Relaxed crystal structures

Ra3SiO5 (P-43m), relaxed in r2SCAN:
{"group": "P-43m", "cell": {"a": 5.63}, "sites": [["Si", "1a", 0, 0, 0], ["O", "1b", 0.5, 0.5, 0.5], ["Ra", "3c", 0, 0.5, 0.5], ["O", "4e", 0.1691, 0.1691, 0.1691]]}

Ra2SiO4 (P3m1), relaxed in r2SCAN:
{"group": "P3m1", "cell": {"a": 5.489, "c": 5.196}, "sites": [["Si", "1a", 0, 0, 0], ["O", "1a", 0, 0, 0.3166], ["O", "3d", 0.1614, -0.1614, 0.8961], ["Ra", "1b", "1/3", "2/3", 0.2925], ["Ra", "1c", "2/3", "1/3", 0.7495]]}

Pa2SiO7 (I222), relaxed in r2SCAN:
{"group": "I222", "cell": {"a": 10.158, "b": 6.891, "c": 4.147}, "sites": [["Si", "2a", 0, 0, 0], ["O", "2b", 0.5, 0, 0], ["Pa", "4e", 0.2984, 0, 0], ["O", "4f", 0.3125, 0, 0.5], ["O", "8k", 0.1097, 0.1394, 0.1808]]}
